Relaxed structures from a DFT study of the aqueous cleavage of the Si-Br bond of SiH2(SiH3)-Br (a cluster model of silicon after a halogen's etch) by HF; 3 further explicit waters

They can include metastable forms and fragments. Learned potentials proposed many of the starting structures.

The reactants' complex (1 Br, 1 F, 12 H, 3 O and 2 Si atoms, singlet), relaxed in B3LYP-D4 in a continuum of water:
19
pbc="F F F"
Si 0.173 2.232 1.695
Si 1.566 0.45 1.093
Br 3.652 1.544 1.188
F -0.002 -2.963 -0.75
O -1.479 0.485 -1.445
O -0.592 -0.809 0.832
O -0.452 -1.641 -2.716
H 0.234 3.255 0.619
H -1.239 1.825 1.902
H 0.696 2.83 2.951
H 1.573 0.007 -0.313
H 1.784 -0.628 2.075
H -0.164 -2.421 -1.608
H -1.327 0.097 -0.552
H -2.441 0.581 -1.524
H -0.407 -1.685 0.428
H -1.095 -0.986 1.642
H 0.365 -1.375 -3.169
H -0.848 -0.8 -2.35

The products' complex (1 Br, 1 F, 12 H, 3 O and 2 Si atoms, singlet), relaxed in B3LYP-D4 in a continuum of water:
19
pbc="F F F"
Si 1.63 -2.451 -0.206
Si 0.727 -0.871 -1.69
Br -1.713 -1.449 0.363
F 1.94 -0.544 -2.778
O -0.429 2.628 0.866
O 0.12 0.565 2.194
O -2.242 1.657 -0.583
H 0.879 -3.73 -0.242
H 1.663 -1.93 1.184
H 3.037 -2.74 -0.61
H 0.44 0.452 -1.1
H -0.373 -1.355 -2.55
H -0.397 -0.133 1.72
H -1.195 2.282 0.235
H 0.323 2.894 0.306
H 1.048 0.285 2.125
H -0.129 1.794 1.435
H -3.129 1.949 -0.314
H -2.2 0.695 -0.357

An intermediate (1 Br, 1 F, 12 H, 3 O and 2 Si atoms, singlet), relaxed in B3LYP-D4 in a continuum of water:
19
pbc="F F F"
Si -1.104 1.603 0.235
Si -2.072 -0.286 -0.75
Br -4.306 0.631 0.759
F -0.73 -0.878 -1.668
O 1.539 -1.392 -0.447
O 3.07 0.625 -0.734
O 0.745 -1.43 1.981
H -1.077 1.475 1.714
H 0.31 1.768 -0.218
H -1.83 2.842 -0.14
H -3.008 -0.109 -1.876
H -2.275 -1.487 0.082
H 0.72 -1.236 -0.99
H 2.16 -0.577 -0.582
H 1.234 -1.403 0.54
H 3.507 0.646 -1.602
H 2.524 1.429 -0.706
H -0.196 -1.673 2.017
H 0.789 -0.548 2.386
